Relaxed surfaces of AlTi7N8 (Fm-3m)

Miller indices refer to the conventional cell with roughly a = 8.5 Å. A slab's termination, or an adsorbate's site, needn't be the most stable one. Unless it was free, the lattice is the bulk crystal's, which may come from another functional.

A (100) slab (2 Al, 16 N and 14 Ti atoms), relaxed in r2SCAN with the first 16 atoms held:
32
Lattice="5.9588 0 0 0 5.9588 0 0 0 21.0861" pbc="T T F"
N 1.452 1.452 6.054
N 4.507 1.452 6.054
N 1.452 4.507 6.054
N 4.507 4.507 6.054
Al 0 0 6.184
Ti 2.979 0 6.21
Ti 0 2.979 6.21
Ti 2.979 2.979 6.209
N 0 0 8.141
N 2.979 0 8.207
Ti 1.49 1.49 8.207
Ti 4.469 1.49 8.207
N 0 2.979 8.207
Ti 1.49 4.469 8.207
Ti 4.469 4.469 8.207
N 2.979 2.979 8.273
Ti 0 0 10.336
Ti 2.979 0 10.265
N 1.542 1.542 10.329
N 4.417 1.542 10.329
Ti 0 2.979 10.265
Al 2.979 2.979 10.334
N 1.542 4.417 10.329
N 4.417 4.417 10.329
Ti 1.464 1.464 12.304
Ti 4.495 1.464 12.304
Ti 1.464 4.495 12.304
Ti 4.495 4.495 12.304
N 2.979 2.979 12.361
N 0 0 12.532
N 2.979 0 12.464
N 0 2.979 12.464

A (100) slab with H added as an adsorbate (2 Al, 1 H, 16 N and 14 Ti atoms), relaxed in r2SCAN with the first 16 atoms held:
33
Lattice="5.9588 0 0 0 5.9588 0 0 0 21.0861" pbc="T T F"
N 0 0 6.071
N 2.979 0 6.111
N 0 2.979 6.111
N 2.979 2.979 6.24
Ti 1.465 1.465 6.286
Ti 4.494 1.465 6.286
Ti 1.465 4.494 6.286
Ti 4.494 4.494 6.286
Ti 0 0 8.273
Ti 2.979 0 8.273
N 1.536 1.536 8.273
N 4.423 1.536 8.273
Ti 0 2.979 8.273
Al 2.979 2.979 8.273
N 1.536 4.423 8.273
N 4.423 4.423 8.273
Ti 1.444 1.443 10.354
Ti 4.515 1.443 10.354
N 0 2.979 10.399
N 2.979 2.979 10.354
Ti 1.444 4.514 10.354
Ti 4.515 4.514 10.354
N 0 5.958 10.448
N 2.979 5.958 10.399
Ti 0 2.978 12.368
Ti 2.979 2.978 12.357
Ti 2.979 5.957 12.368
N 1.493 1.491 12.48
N 4.466 1.491 12.48
N 1.494 4.464 12.479
N 4.465 4.464 12.479
Al 0 0 12.796
H 0 5.956 14.392

A (100) slab with H added as an adsorbate (2 Al, 1 H, 16 N and 14 Ti atoms), relaxed in r2SCAN with the first 16 atoms held:
33
Lattice="5.9588 0 0 0 5.9588 0 0 0 21.0861" pbc="T T F"
N 0 0 6.071
N 2.979 0 6.111
N 0 2.979 6.111
N 2.979 2.979 6.24
Ti 1.465 1.465 6.286
Ti 4.494 1.465 6.286
Ti 1.465 4.494 6.286
Ti 4.494 4.494 6.286
Ti 0 0 8.273
Ti 2.979 0 8.273
N 1.536 1.536 8.273
N 4.423 1.536 8.273
Ti 0 2.979 8.273
Al 2.979 2.979 8.273
N 1.536 4.423 8.273
N 4.423 4.423 8.273
N 2.979 2.979 10.314
N 0 0 10.435
N 2.979 0 10.41
Ti 1.5 1.5 10.362
Ti 4.459 1.5 10.363
N 0 2.979 10.41
Ti 1.5 4.459 10.362
Ti 4.459 4.459 10.363
Al 0 0 12.392
Ti 2.979 0 12.393
Ti 0 2.979 12.393
N 1.454 1.454 12.501
N 4.505 1.454 12.501
N 1.454 4.505 12.501
N 4.505 4.505 12.501
Ti 2.979 2.979 12.667
H 2.981 2.979 14.393

A (100) slab (2 Al, 16 N and 14 Ti atoms), relaxed in HSE06+D4 with the first 16 atoms held:
32
Lattice="5.9588 0 0 0 5.9588 0 0 0 21.0861" pbc="T T F"
N 0 0 6.071
N 2.979 0 6.111
N 0 2.979 6.111
N 2.979 2.979 6.24
Ti 1.465 1.465 6.286
Ti 4.494 1.465 6.286
Ti 1.465 4.494 6.286
Ti 4.494 4.494 6.286
Ti 0 0 8.273
Ti 2.979 0 8.273
N 1.536 1.536 8.273
N 4.423 1.536 8.273
Ti 0 2.979 8.273
Al 2.979 2.979 8.273
N 1.536 4.423 8.273
N 4.423 4.423 8.273
Ti 1.501 1.501 10.345
Ti 4.458 1.501 10.345
N 2.979 2.979 10.269
Ti 1.501 4.458 10.345
Ti 4.458 4.458 10.345
N 0 0 10.41
N 2.979 0 10.36
N 0 2.979 10.36
Al 0 0 12.34
Ti 2.979 0 12.323
Ti 0 2.979 12.323
Ti 2.979 2.979 12.322
N 1.458 1.458 12.478
N 4.501 1.458 12.478
N 1.458 4.501 12.478
N 4.501 4.501 12.478

A (100) slab with H added as an adsorbate (2 Al, 1 H, 16 N and 14 Ti atoms), relaxed in HSE06+D4 with the first 16 atoms held:
33
Lattice="5.9588 0 0 0 5.9588 0 0 0 21.0861" pbc="T T F"
N 0 0 6.071
N 2.979 0 6.111
N 0 2.979 6.111
N 2.979 2.979 6.24
Ti 1.465 1.465 6.286
Ti 4.494 1.465 6.286
Ti 1.465 4.494 6.286
Ti 4.494 4.494 6.286
Ti 0 0 8.273
Ti 2.979 0 8.273
N 1.536 1.536 8.273
N 4.423 1.536 8.273
Ti 0 2.979 8.273
Al 2.979 2.979 8.273
N 1.536 4.423 8.273
N 4.423 4.423 8.273
Ti 1.426 1.426 10.288
Ti 4.533 1.426 10.288
N 2.979 2.98 10.327
Ti 1.426 4.533 10.288
Ti 4.533 4.533 10.288
N 2.979 0 10.353
N 0 2.98 10.353
N 0 0 10.46
Ti 2.979 0 12.279
Ti 0 2.98 12.279
Ti 2.979 2.979 12.264
N 1.511 1.511 12.394
N 4.448 1.511 12.394
N 1.511 4.448 12.394
N 4.448 4.448 12.394
Al 0 0.001 12.65
H 0 0 14.244

A (100) slab (3 Al, 24 N and 21 Ti atoms), relaxed in r2SCAN with the first 24 atoms held:
48
Lattice="5.9588 0 0 0 5.9588 0 0 0 25.2996" pbc="T T F"
N 0 0 6.105
N 2.979 0 6.094
N 0 2.979 6.094
N 2.979 2.979 6.248
Ti 1.471 1.471 6.294
Ti 4.488 1.471 6.294
Ti 1.471 4.488 6.294
Ti 4.488 4.488 6.294
Ti 0 0 8.292
Ti 2.979 0 8.288
N 1.537 1.537 8.274
N 4.422 1.537 8.274
Ti 0 2.979 8.288
Al 2.979 2.979 8.281
N 1.537 4.422 8.274
N 4.422 4.422 8.274
N 2.979 2.979 10.314
N 0 0 10.445
N 2.979 0 10.379
Ti 1.49 1.49 10.379
Ti 4.469 1.49 10.379
N 0 2.979 10.379
Ti 1.49 4.469 10.379
Ti 4.469 4.469 10.379
Al 0 0 12.471
Ti 2.979 0 12.52
N 1.438 1.438 12.467
N 4.521 1.438 12.467
Ti 0 2.979 12.52
Ti 2.979 2.979 12.502
N 1.438 4.521 12.467
N 4.521 4.521 12.467
N 0 0 14.548
N 2.979 0 14.61
Ti 1.502 1.502 14.565
Ti 4.457 1.502 14.565
N 0 2.979 14.61
Ti 1.502 4.457 14.565
Ti 4.457 4.457 14.565
N 2.979 2.979 14.654
Ti 0 0 16.58
Ti 2.979 0 16.582
Ti 0 2.979 16.582
Al 2.979 2.979 16.617
N 1.523 1.523 16.746
N 4.436 1.523 16.746
N 1.523 4.436 16.746
N 4.436 4.436 16.746

A (100) slab (3 Al, 24 N and 21 Ti atoms), relaxed in r2SCAN with the first 24 atoms held:
48
Lattice="5.9588 0 0 0 5.9588 0 0 0 25.2996" pbc="T T F"
N 1.524 1.524 6.053
N 4.435 1.524 6.053
N 1.524 4.435 6.053
N 4.435 4.435 6.053
Ti 0 0 6.216
Ti 2.979 0 6.216
Ti 0 2.979 6.216
Al 2.979 2.979 6.183
N 2.979 0 8.194
Ti 1.501 1.501 8.229
Ti 4.458 1.501 8.229
N 0 2.979 8.194
N 2.979 2.979 8.15
Ti 1.501 4.458 8.229
Ti 4.458 4.458 8.229
N 0 0 8.253
Al 0 0 10.314
Ti 2.979 0 10.314
N 1.443 1.443 10.314
N 4.516 1.443 10.314
Ti 0 2.979 10.314
Ti 2.979 2.979 10.314
N 1.443 4.516 10.314
N 4.516 4.516 10.314
N 0 0 12.334
N 2.979 0 12.395
Ti 1.486 1.486 12.436
Ti 4.473 1.486 12.436
N 0 2.979 12.395
Ti 1.486 4.473 12.436
Ti 4.473 4.473 12.436
N 2.979 2.979 12.487
Ti 0 0 14.501
Ti 2.979 0 14.504
N 1.537 1.537 14.527
N 4.422 1.537 14.527
Ti 0 2.979 14.504
Al 2.979 2.979 14.518
N 1.537 4.422 14.527
N 4.422 4.422 14.527
Ti 1.471 1.471 16.502
Ti 4.487 1.471 16.502
Ti 1.471 4.487 16.502
Ti 4.487 4.487 16.502
N 2.979 2.979 16.55
N 0 0 16.69
N 2.979 0 16.702
N 0 2.979 16.702
